Relaxed structures from a DFT study of Co(acac)3 adsorbed on hydroxylated α-Al2O3(0001), with 15.3 bridging OH per nm²

They can include metastable forms and reference structures, such as a clean host or a free molecule. Learned potentials proposed many of the starting structures, and made any amorphous part.

The free adsorbate (C15CoH21O6), relaxed in r2SCAN+rVV10:
43
C15CoH21O6
Co 0 -0.001 0
C -0.136 -3.605 -2.036
C 0.43 -2.435 -1.282
O -0.427 -1.559 -0.954
C 1.797 -2.388 -0.998
C 2.418 -1.35 -0.299
C 3.899 -1.395 -0.053
O 1.84 -0.323 0.172
H -0.649 -3.243 -2.929
H 0.631 -4.32 -2.321
H -0.884 -4.101 -1.415
H 2.414 -3.206 -1.341
H 4.353 -2.303 -0.444
H 4.089 -1.324 1.019
H 4.365 -0.526 -0.52
C 0.565 3.243 2.512
C 0.288 1.832 2.076
O 0.304 1.659 0.82
C 0.043 0.845 3.034
C -0.219 -0.494 2.732
C -0.475 -1.474 3.842
O -0.269 -0.996 1.568
H -0.154 3.914 2.039
H 0.515 3.357 3.592
H 1.556 3.536 2.16
H 0.057 1.135 4.075
H -0.395 -1.013 4.824
H 0.236 -2.298 3.766
H -1.473 -1.898 3.719
C -3.908 1.202 -0.656
C -2.434 1.02 -0.885
O -1.837 0.377 0.031
C -1.84 1.543 -2.036
C -0.482 1.424 -2.342
C 0.055 2.03 -3.608
O 0.389 0.834 -1.633
H -4.381 0.22 -0.588
H -4.379 1.777 -1.449
H -4.065 1.701 0.301
H -2.471 2.074 -2.735
H -0.725 2.503 -4.2
H 0.544 1.255 -4.199
H 0.817 2.769 -3.354

A slab (Al49C15CoH42O90), relaxed in r2SCAN+rVV10 with the first 35 atoms held:
197
Lattice="12.5758 0 0 -6.2879 10.891 0 0 0 31" pbc="T T F"
Al 0.001 0 5
Al 8.085 1.556 5
Al 3.594 3.112 5
Al -0.897 4.668 5
Al 7.187 6.224 5
Al 2.696 7.78 5
Al -1.796 9.335 5
O 11.002 0.59 5.137
O 1.299 1.069 5.137
O 3.871 1.453 5.137
O 6.511 2.146 5.137
O 9.383 2.625 5.137
O -0.621 3.009 5.137
O 2.019 3.702 5.137
O 4.892 4.181 5.137
O 7.464 4.565 5.137
O -2.472 5.258 5.137
O 0.401 5.737 5.137
O 2.972 6.121 5.137
O 5.612 6.814 5.137
O -4.091 7.293 5.137
O -1.519 7.677 5.137
O 1.121 8.369 5.137
O 3.994 8.848 5.137
O 6.565 9.233 5.137
O -3.37 9.925 5.137
O -0.498 10.404 5.137
O 2.074 10.789 5.137
Al 5.391 1.038 6.002
Al 0.899 2.594 6.002
Al 8.984 4.149 6.002
Al 4.492 5.705 6.002
Al 0.001 7.261 6.002
Al -4.49 8.817 6.002
Al 3.594 10.373 6.002
Al 2.697 0.519 6.281
Al 10.781 2.074 6.28
Al 6.288 3.633 6.281
Al 1.798 5.186 6.281
Al -2.694 6.742 6.281
Al 5.391 8.298 6.282
Al 0.897 9.854 6.28
O 4.275 0.066 7.279
O 6.788 0.561 7.279
O 9.598 0.932 7.279
O -0.213 1.618 7.281
O 2.3 2.115 7.279
O 5.105 2.49 7.278
O 7.869 3.179 7.279
O 10.384 3.669 7.275
O 0.617 4.043 7.278
O 3.373 4.737 7.281
O 5.89 5.229 7.276
O 8.702 5.601 7.278
O -1.113 6.286 7.282
O 1.398 6.783 7.28
O 4.204 7.157 7.281
O 6.972 7.844 7.281
O -3.089 8.336 7.279
O -0.285 8.712 7.281
O 2.476 9.403 7.282
O 4.992 9.893 7.277
O -4.772 10.266 7.279
Al 8.084 1.559 8.148
Al -0.894 4.661 8.145
Al 3.595 3.116 8.155
Al 7.187 6.222 8.153
Al 2.693 7.781 8.15
Al -1.797 9.337 8.153
Al -6.283 10.884 8.151
Al 5.388 1.045 8.609
Al 0.907 2.585 8.612
Al 8.98 4.151 8.607
Al 4.484 5.713 8.615
Al 0 7.257 8.61
Al -4.489 8.813 8.614
Al 3.59 10.375 8.608
O 8.354 0.137 9.463
O 11.19 0.471 9.466
O 1.122 0.956 9.47
O 3.874 1.668 9.467
O 6.693 2.051 9.467
O 9.206 2.519 9.456
O -0.616 3.219 9.459
O 2.204 3.582 9.471
O 4.7 4.082 9.456
O 7.466 4.799 9.456
O -2.285 5.131 9.468
O 0.215 5.625 9.472
O 2.956 6.354 9.473
O 5.796 6.71 9.465
O 8.306 7.187 9.471
O -1.516 7.879 9.471
O 1.296 8.265 9.471
O 3.808 8.745 9.46
O 6.567 9.453 9.464
O -3.179 9.796 9.471
O -0.693 10.302 9.466
Al 2.715 0.505 10.392
Al 10.786 2.053 10.38
Al 6.287 3.667 10.391
Al 1.797 5.179 10.393
Al -2.688 6.718 10.392
Al 5.391 8.297 10.393
Al 0.89 9.886 10.374
Al -0.006 0.012 10.723
Al 8.077 1.611 10.715
Al 3.595 3.124 10.729
Al -0.917 4.64 10.709
Al 7.171 6.255 10.727
Al 2.674 7.818 10.717
Al -1.803 9.301 10.729
O 6.864 0.541 11.589
O 9.596 1.086 11.564
O -0.414 1.53 11.627
O 2.478 1.989 11.619
O 5.136 2.79 11.625
O 7.68 3.128 11.607
O 10.537 3.517 11.599
H 8.419 3.758 11.646
O 0.627 4.224 11.581
O 3.166 4.675 11.591
O 6.021 5.151 11.577
H 3.918 5.291 11.622
O 8.708 5.758 11.575
O -1.322 6.148 11.638
O 1.492 6.734 11.636
O 4.199 7.336 11.569
O 6.767 7.774 11.63
O -2.914 8.179 11.626
O -0.247 9.024 11.628
O 2.282 9.37 11.579
O 5.141 9.783 11.602
H 3.04 9.981 11.595
O -4.755 10.424 11.57
O -2.23 10.819 11.637
H 4.902 0.391 11.682
H 0.337 2.146 11.656
H -0.482 6.624 11.673
H 7.506 8.406 11.652
H 5.557 1.953 11.841
H 0.177 8.218 11.938
H 7.119 0.178 12.442
H -1.635 3.226 12.42
H 6.261 4.78 12.428
H 5.497 9.501 12.447
H 9.758 1.341 12.472
H 2.864 1.734 12.46
H 0.775 4.452 12.502
H 8.825 6.062 12.474
H 1.81 6.484 12.512
H 4.366 7.522 12.492
H -2.517 7.937 12.467
H -4.587 10.68 12.477
H 3.929 4.034 13.549
H -2.052 5.124 13.54
H 1.829 9.756 13.605
C 4.252 4.016 14.591
C -2.259 4.846 14.576
C 1.473 9.983 14.617
H 0.387 10.087 14.559
H -2.033 3.782 14.685
H 5.023 4.786 14.696
H 4.682 3.046 14.832
H 9.265 5.005 14.806
H 8.208 0.018 14.975
O -0.113 5.485 15.237
O 2.507 5.453 15.193
O 1.209 7.738 15.199
C 3.103 4.366 15.483
C -1.353 5.627 15.48
C 1.806 8.82 15.5
Co 1.226 6.234 16.327
C 2.767 3.51 16.537
C -1.908 6.425 16.484
C 2.73 8.979 16.537
H 3.343 2.602 16.647
H -2.986 6.464 16.556
H 3.185 9.951 16.663
C 1.733 3.741 17.445
O 2.643 6.781 17.427
C -1.166 7.166 17.405
C 3.12 7.957 17.405
O 1.001 4.776 17.484
O 0.1 7.196 17.48
H 4.986 7.478 18.309
H -2.951 7.984 18.311
H -1.518 9.041 18.348
H 2.047 1.834 18.415
H 0.369 2.427 18.414
C -1.87 8.011 18.429
C 4.188 8.213 18.431
H 4.6 9.216 18.354
C 1.417 2.717 18.499
H -1.604 7.658 19.428
H 3.768 8.066 19.427
H 1.547 3.165 19.485

A slab (Al49C15CoH42O90), relaxed in r2SCAN+rVV10 with the first 35 atoms held:
197
Lattice="12.5758 0 0 -6.2879 10.891 0 0 0 31" pbc="T T F"
Al 0.001 0 5
Al 8.085 1.556 5
Al 3.594 3.112 5
Al -0.897 4.668 5
Al 7.187 6.224 5
Al 2.696 7.78 5
Al -1.796 9.335 5
O 11.002 0.59 5.137
O 1.299 1.069 5.137
O 3.871 1.453 5.137
O 6.511 2.146 5.137
O 9.383 2.625 5.137
O -0.621 3.009 5.137
O 2.019 3.702 5.137
O 4.892 4.181 5.137
O 7.464 4.565 5.137
O -2.472 5.258 5.137
O 0.401 5.737 5.137
O 2.972 6.121 5.137
O 5.612 6.814 5.137
O -4.091 7.293 5.137
O -1.519 7.677 5.137
O 1.121 8.369 5.137
O 3.994 8.848 5.137
O 6.565 9.233 5.137
O -3.37 9.925 5.137
O -0.498 10.404 5.137
O 2.074 10.789 5.137
Al 5.391 1.038 6.002
Al 0.899 2.594 6.002
Al 8.984 4.149 6.002
Al 4.492 5.705 6.002
Al 0.001 7.261 6.002
Al -4.49 8.817 6.002
Al 3.594 10.373 6.002
Al 2.696 0.519 6.281
Al 10.78 2.075 6.281
Al 6.289 3.631 6.281
Al 1.797 5.187 6.281
Al -2.694 6.743 6.281
Al 5.39 8.298 6.282
Al 0.898 9.854 6.281
O 4.275 0.065 7.282
O 6.788 0.559 7.278
O 9.598 0.933 7.278
O -0.216 1.621 7.282
O 2.297 2.115 7.279
O 5.106 2.489 7.278
O 7.869 3.178 7.279
O 10.383 3.671 7.279
O 0.615 4.044 7.278
O 3.376 4.733 7.281
O 5.891 5.227 7.278
O 8.7 5.601 7.279
O -1.115 6.288 7.281
O 1.398 6.782 7.278
O 4.207 7.155 7.28
O 6.97 7.845 7.282
O -3.093 8.339 7.279
O -0.284 8.712 7.278
O 2.479 9.401 7.28
O 4.993 9.894 7.279
O -4.775 10.268 7.281
Al 8.086 1.554 8.149
Al -0.895 4.666 8.149
Al 7.187 6.223 8.15
Al 3.594 3.111 8.15
Al 2.694 7.778 8.152
Al -1.795 9.333 8.153
Al -6.286 10.889 8.153
Al 5.387 1.038 8.611
Al 0.898 2.594 8.612
Al 8.982 4.15 8.61
Al 4.486 5.707 8.612
Al -0.002 7.261 8.613
Al -4.494 8.819 8.613
Al 3.591 10.37 8.611
O 8.36 0.122 9.461
O 11.185 0.476 9.469
O 1.112 0.964 9.469
O 3.868 1.677 9.463
O 6.696 2.038 9.461
O 9.197 2.52 9.464
O -0.621 3.231 9.463
O 2.2 3.59 9.472
O 4.706 4.076 9.463
O 7.466 4.789 9.464
O -2.291 5.145 9.47
O 0.213 5.63 9.467
O 2.965 6.342 9.467
O 5.796 6.701 9.469
O 8.299 7.189 9.468
O -1.523 7.9 9.463
O 1.306 8.258 9.462
O 3.809 8.741 9.467
O 6.563 9.455 9.468
O -3.187 9.813 9.472
O -0.686 10.297 9.466
Al 2.697 0.519 10.39
Al 10.78 2.071 10.381
Al 6.29 3.63 10.382
Al 1.791 5.185 10.405
Al -2.692 6.743 10.386
Al 5.389 8.295 10.393
Al 0.9 9.853 10.385
Al 12.555 0.019 10.726
Al 8.063 1.577 10.718
Al 3.573 3.133 10.718
Al -0.918 4.682 10.716
Al 7.166 6.244 10.718
Al 2.671 7.792 10.723
Al -1.815 9.357 10.728
O 6.92 0.454 11.584
H 4.826 0.601 11.641
O 9.601 1.096 11.567
O -0.425 1.542 11.631
O 2.448 2.005 11.611
O 5.115 2.657 11.562
O 7.662 3.095 11.633
O -2.046 3.548 11.602
O 0.613 4.221 11.59
O 3.176 4.66 11.614
O 6.046 5.109 11.606
H 3.906 5.304 11.611
O 8.704 5.775 11.582
O -1.316 6.211 11.617
O 1.536 6.677 11.608
H -0.553 6.815 11.639
O 4.213 7.317 11.567
O 6.765 7.763 11.632
O -2.936 8.223 11.619
O -0.269 8.881 11.562
O 2.283 9.328 11.61
O 5.139 9.778 11.611
H 3.039 9.941 11.611
O -4.768 10.436 11.573
O -2.219 10.88 11.63
H 0.329 2.156 11.657
H 8.416 3.708 11.66
H 7.513 8.383 11.653
H 2.836 1.724 12.443
H -1.633 3.246 12.413
H 6.449 4.815 12.426
H -2.531 7.947 12.445
H 5.517 9.49 12.445
H 7.236 0.202 12.452
H 9.767 1.358 12.472
H 5.301 2.894 12.469
H 0.759 4.504 12.495
H 8.824 6.104 12.473
H 1.824 6.462 12.5
H 4.358 7.532 12.489
H -0.068 9.025 12.486
H -4.601 10.694 12.479
H -1.768 5.241 13.547
H 4.179 4.461 13.565
H 2.028 9.987 13.668
H 5.209 5.529 14.502
H -1.441 3.83 14.558
C 4.595 4.628 14.563
C -1.864 4.839 14.561
H 0.619 10.462 14.636
C 1.698 10.286 14.671
H 9.66 4.783 14.84
H 5.208 3.78 14.869
H 8.493 0.309 14.975
O 0.181 5.724 15.252
O 2.787 5.923 15.267
O 1.326 8.082 15.338
C 3.453 4.865 15.503
C -1.065 5.684 15.503
C 1.978 9.14 15.597
Co 1.423 6.538 16.405
C 3.184 3.94 16.516
C -1.71 6.356 16.546
H 3.827 3.075 16.59
H -2.782 6.249 16.625
C 2.916 9.298 16.622
H 3.405 10.257 16.713
C 2.125 4.047 17.42
O 1.304 5.011 17.488
C -1.062 7.158 17.488
C 3.264 8.297 17.531
O 2.765 7.132 17.573
O 0.19 7.347 17.562
H 2.595 2.138 18.32
H 0.871 2.578 18.312
C 1.888 2.956 18.426
H -2.931 7.696 18.434
H 5.094 7.815 18.504
C -1.863 7.877 18.536
H -1.666 8.948 18.465
H 4.739 9.56 18.482
C 4.307 8.567 18.578
H 1.963 3.376 19.431
H -1.531 7.555 19.524
H 3.855 8.462 19.567

A slab (Al49C15CoH42O90), relaxed in r2SCAN+rVV10 with the first 35 atoms held:
197
Lattice="12.5758 0 0 -6.2879 10.891 0 0 0 31" pbc="T T F"
Al 0.001 0 5
Al 8.085 1.556 5
Al 3.594 3.112 5
Al -0.897 4.668 5
Al 7.187 6.224 5
Al 2.696 7.78 5
Al -1.796 9.335 5
O 11.002 0.59 5.137
O 1.299 1.069 5.137
O 3.871 1.453 5.137
O 6.511 2.146 5.137
O 9.383 2.625 5.137
O -0.621 3.009 5.137
O 2.019 3.702 5.137
O 4.892 4.181 5.137
O 7.464 4.565 5.137
O -2.472 5.258 5.137
O 0.401 5.737 5.137
O 2.972 6.121 5.137
O 5.612 6.814 5.137
O -4.091 7.293 5.137
O -1.519 7.677 5.137
O 1.121 8.369 5.137
O 3.994 8.848 5.137
O 6.565 9.233 5.137
O -3.37 9.925 5.137
O -0.498 10.404 5.137
O 2.074 10.789 5.137
Al 5.391 1.038 6.002
Al 0.899 2.594 6.002
Al 8.984 4.149 6.002
Al 4.492 5.705 6.002
Al 0.001 7.261 6.002
Al -4.49 8.817 6.002
Al 3.594 10.373 6.002
Al 2.696 0.519 6.281
Al 10.78 2.075 6.281
Al 6.289 3.631 6.281
Al 1.797 5.187 6.281
Al -2.694 6.742 6.281
Al 5.39 8.298 6.281
Al 0.899 9.854 6.281
O 4.275 0.066 7.281
O 6.789 0.559 7.278
O 9.598 0.933 7.279
O -0.216 1.621 7.282
O 2.298 2.115 7.279
O 5.106 2.489 7.28
O 7.869 3.176 7.281
O 10.382 3.671 7.28
O 0.615 4.045 7.279
O 3.377 4.733 7.281
O 5.891 5.226 7.276
O 8.7 5.599 7.278
O -1.115 6.288 7.282
O 1.398 6.782 7.279
O 4.207 7.156 7.278
O 6.97 7.846 7.276
O -3.091 8.34 7.276
O -0.283 8.712 7.279
O 2.479 9.4 7.282
O 4.992 9.894 7.279
O -4.774 10.269 7.279
Al 7.187 6.224 8.147
Al -1.795 9.334 8.149
Al 8.086 1.554 8.151
Al 3.594 3.111 8.152
Al -0.897 4.665 8.153
Al 2.696 7.776 8.154
Al -6.285 10.889 8.152
Al 5.386 1.04 8.612
Al 0.897 2.593 8.612
Al 8.979 4.15 8.612
Al 4.49 5.706 8.612
Al -0.002 7.261 8.611
Al -4.493 8.818 8.611
Al 3.592 10.371 8.611
O 8.361 0.122 9.462
O 11.185 0.476 9.47
O 1.112 0.964 9.468
O 3.868 1.676 9.467
O 6.693 2.033 9.47
O 9.198 2.521 9.468
O -0.622 3.233 9.464
O 2.202 3.59 9.468
O 4.705 4.075 9.466
O 7.461 4.786 9.465
O -2.291 5.143 9.475
O 0.213 5.633 9.469
O 2.969 6.344 9.462
O 5.801 6.702 9.456
O 8.3 7.186 9.453
O -1.52 7.9 9.462
O 1.305 8.255 9.47
O 3.809 8.742 9.47
O 6.565 9.457 9.463
O -3.187 9.815 9.469
O -0.684 10.3 9.465
Al 2.693 0.517 10.392
Al 10.782 2.073 10.382
Al 6.288 3.629 10.393
Al 1.799 5.187 10.386
Al -2.699 6.74 10.384
Al 5.397 8.296 10.387
Al 0.9 9.852 10.38
Al 12.552 0.015 10.725
Al 8.063 1.578 10.722
Al 3.57 3.131 10.722
Al -0.92 4.691 10.727
Al 7.166 6.242 10.711
Al 2.681 7.8 10.73
Al -1.817 9.352 10.717
O 6.939 0.444 11.612
O 9.605 1.099 11.569
O -0.42 1.542 11.627
O 2.444 2 11.611
H 0.339 2.15 11.643
O 5.109 2.656 11.574
O 7.659 3.097 11.628
O -2.03 3.549 11.626
O 0.624 4.215 11.57
O 3.172 4.654 11.627
O 6.029 5.119 11.599
H 3.93 5.263 11.634
O 8.7 5.782 11.578
O -1.321 6.213 11.633
O 1.56 6.669 11.622
O 4.228 7.316 11.554
O 6.765 7.758 11.618
O -2.951 8.225 11.59
O -0.277 8.879 11.571
O 2.274 9.332 11.614
O 5.151 9.772 11.619
H 3.023 9.953 11.621
O -4.771 10.439 11.578
O -2.216 10.874 11.63
H 4.823 0.601 11.652
H 8.401 3.724 11.66
H -0.571 6.831 11.651
H 7.514 8.375 11.664
H 7.35 0.154 12.431
H 2.831 1.723 12.445
H -1.58 3.223 12.411
H 1.972 6.37 12.436
H -2.604 7.92 12.431
H 5.546 9.479 12.446
H 9.774 1.364 12.473
H 5.269 2.932 12.477
H 0.795 4.476 12.474
H 6.378 4.891 12.464
H 8.805 6.153 12.458
H 4.502 7.421 12.465
H -0.122 9.173 12.468
H -4.658 10.718 12.488
H 3.686 9.005 13.596
H 9.447 4.399 13.808
H -2.723 9.772 13.751
H 7.764 3.95 14.145
H -2.345 6.578 14.269
C 8.644 4.456 14.542
H -1.48 8.754 14.485
C 3.363 8.979 14.634
C -3.289 6.871 14.713
H 2.319 8.673 14.671
C -2.444 9.234 14.663
C 8.326 5.873 14.925
C -3.492 8.221 15.025
H 3.443 10.002 15.015
O 5.487 8.177 15.223
O 7.183 6.05 15.448
H 8.944 3.928 15.452
C 4.243 8.109 15.481
H -2.35 9.964 15.467
O -4.522 8.695 15.599
C 3.658 7.33 16.485
Co 6.79 7.59 16.455
H 2.58 7.318 16.55
C 4.379 6.55 17.389
O 5.644 6.52 17.487
O 6.265 9.086 17.462
O 8.165 7.024 17.603
H 3.927 4.615 18.137
H 2.578 5.762 18.286
H 0.108 0.648 18.409
C 3.658 5.651 18.352
C 6.851 9.466 18.521
C -4.061 7.65 18.649
H -2.073 6.896 18.72
C -4.642 8.826 19.13
C 6.288 10.721 19.125
H 5.22 10.588 19.301
H 3.991 5.865 19.368
C -2.921 7.018 19.396
H -3.218 6.02 19.722
H -4.239 9.258 20.034
H 0.494 0.097 20.056
H -2.618 7.606 20.26

A slab (Al49H21O84), relaxed in r2SCAN+rVV10 with the first 35 atoms held:
154
Lattice="12.5758 0 0 -6.2879 10.891 0 0 0 24" pbc="T T F"
Al 0.001 0 5
Al 8.085 1.556 5
Al 3.594 3.112 5
Al -0.897 4.668 5
Al 7.187 6.224 5
Al 2.696 7.78 5
Al -1.796 9.335 5
O 11.002 0.59 5.137
O 1.299 1.069 5.137
O 3.871 1.453 5.137
O 6.511 2.146 5.137
O 9.383 2.625 5.137
O -0.621 3.009 5.137
O 2.019 3.702 5.137
O 4.892 4.181 5.137
O 7.464 4.565 5.137
O -2.472 5.258 5.137
O 0.401 5.737 5.137
O 2.972 6.121 5.137
O 5.612 6.814 5.137
O -4.091 7.293 5.137
O -1.519 7.677 5.137
O 1.121 8.369 5.137
O 3.994 8.848 5.137
O 6.565 9.233 5.137
O -3.37 9.925 5.137
O -0.498 10.404 5.137
O 2.074 10.789 5.137
Al 5.391 1.038 6.002
Al 0.899 2.594 6.002
Al 8.984 4.149 6.002
Al 4.492 5.705 6.002
Al 0.001 7.261 6.002
Al -4.49 8.817 6.002
Al 3.594 10.373 6.002
Al 2.696 0.519 6.281
Al 10.78 2.074 6.28
Al 6.288 3.632 6.282
Al 1.798 5.186 6.28
Al -2.695 6.742 6.281
Al 5.391 8.298 6.281
Al 0.897 9.855 6.28
O 4.275 0.066 7.279
O 6.788 0.561 7.279
O 9.596 0.932 7.279
O -0.214 1.618 7.281
O 2.3 2.115 7.279
O 5.105 2.491 7.28
O 7.868 3.178 7.28
O 10.383 3.669 7.275
O 0.616 4.044 7.279
O 3.374 4.737 7.282
O 5.889 5.229 7.277
O 8.701 5.6 7.278
O -1.112 6.286 7.28
O 1.398 6.784 7.281
O 4.205 7.158 7.279
O 6.972 7.844 7.28
O -3.089 8.336 7.278
O -0.285 8.712 7.281
O 2.476 9.404 7.282
O 4.992 9.894 7.276
O -4.772 10.266 7.278
Al -0.896 4.662 8.145
Al 2.695 7.782 8.148
Al -6.283 10.885 8.149
Al 8.083 1.559 8.151
Al 3.595 3.114 8.16
Al 7.187 6.221 8.155
Al -1.797 9.338 8.153
Al 5.387 1.045 8.611
Al 0.905 2.585 8.611
Al 8.978 4.15 8.608
Al 4.488 5.712 8.614
Al -0.001 7.259 8.608
Al -4.49 8.812 8.612
Al 3.589 10.379 8.609
O 8.354 0.135 9.465
O 11.19 0.472 9.465
O 1.122 0.958 9.469
O 3.874 1.669 9.47
O 6.691 2.047 9.472
O 9.205 2.519 9.458
O -0.62 3.22 9.459
O 2.207 3.582 9.467
O 4.697 4.083 9.464
O 7.463 4.798 9.456
O -2.285 5.132 9.465
O 0.214 5.627 9.47
O 2.961 6.357 9.47
O 5.796 6.711 9.464
O 8.304 7.185 9.47
O -1.516 7.877 9.47
O 1.296 8.267 9.472
O 3.807 8.749 9.459
O 6.567 9.454 9.461
O -3.18 9.796 9.468
O -0.693 10.301 9.466
Al 2.715 0.505 10.39
Al 10.784 2.054 10.385
Al 6.286 3.665 10.398
Al 1.802 5.18 10.371
Al -2.691 6.717 10.391
Al 5.392 8.298 10.387
Al 0.888 9.887 10.381
Al -0.008 0.013 10.72
Al 8.075 1.607 10.719
Al 3.593 3.127 10.743
Al -0.924 4.644 10.712
Al 7.171 6.253 10.733
Al 2.677 7.831 10.711
Al -1.806 9.3 10.727
O 6.872 0.531 11.599
O 9.597 1.087 11.564
O -0.414 1.53 11.626
O 2.475 1.986 11.621
H 0.34 2.143 11.642
O 5.132 2.795 11.636
O 7.678 3.125 11.606
O 10.532 3.524 11.605
H 8.416 3.755 11.641
O 0.633 4.215 11.553
O 3.151 4.677 11.609
O 6.017 5.152 11.576
H 3.919 5.272 11.648
O 8.711 5.752 11.564
O -1.326 6.148 11.646
O 1.495 6.731 11.623
O 4.196 7.339 11.572
O 6.765 7.775 11.628
O -2.923 8.18 11.616
H 7.508 8.401 11.65
O -0.254 9.015 11.627
O 2.269 9.363 11.6
O 5.144 9.782 11.604
H 3.019 9.98 11.635
O -4.757 10.424 11.567
O -2.229 10.818 11.633
H 4.904 0.39 11.679
H -0.491 6.632 11.657
H 5.548 1.963 11.879
H 0.183 8.207 11.909
H 7.147 0.144 12.435
H -1.664 3.249 12.442
H 6.236 4.791 12.437
H 1.888 6.431 12.448
H 5.525 9.5 12.438
H 9.757 1.337 12.473
H 2.873 1.726 12.456
H 0.835 4.381 12.473
H 8.873 5.988 12.477
H 4.367 7.593 12.478
H -2.543 7.933 12.462
H -4.586 10.68 12.473

The free adsorbate (C15CoH21O6), relaxed in r2SCAN+rVV10:
43
C15CoH21O6
Co 0.003 -0.018 -0.003
C -3.232 1.602 2.012
C -2.461 0.817 0.989
O -1.201 0.862 1.134
C -3.144 0.114 -0.007
C -2.52 -0.657 -0.991
C -3.352 -1.376 -2.015
O -1.269 -0.822 -1.122
H -2.885 2.636 2.009
H -4.304 1.574 1.83
H -3.022 1.197 3.004
H -4.223 0.166 -0.013
H -4.418 -1.231 -1.854
H -3.118 -2.441 -1.986
H -3.082 -1.016 -3.009
C 2.866 -2.223 -2.026
C 1.834 -1.867 -0.994
O 1.318 -0.718 -1.143
C 1.516 -2.781 0.015
C 0.564 -2.549 1.011
C 0.302 -3.601 2.052
O -0.134 -1.498 1.14
H 3.643 -1.458 -2.037
H 3.314 -3.196 -1.841
H 2.399 -2.219 -3.012
H 2.039 -3.726 0.024
H 0.897 -4.496 1.891
H -0.758 -3.859 2.043
H 0.524 -3.188 3.038
C 2.987 2.038 2.001
C 1.926 1.739 0.981
O 1.374 0.605 1.116
C 1.625 2.682 -0.006
C 0.661 2.497 -1
C 0.426 3.573 -2.022
O -0.07 1.47 -1.143
H 2.545 1.995 2.998
H 3.443 3.013 1.847
H 3.756 1.265 1.957
H 2.176 3.611 -0.002
H -0.624 3.867 -2
H 0.626 3.171 -3.016
H 1.053 4.446 -1.852
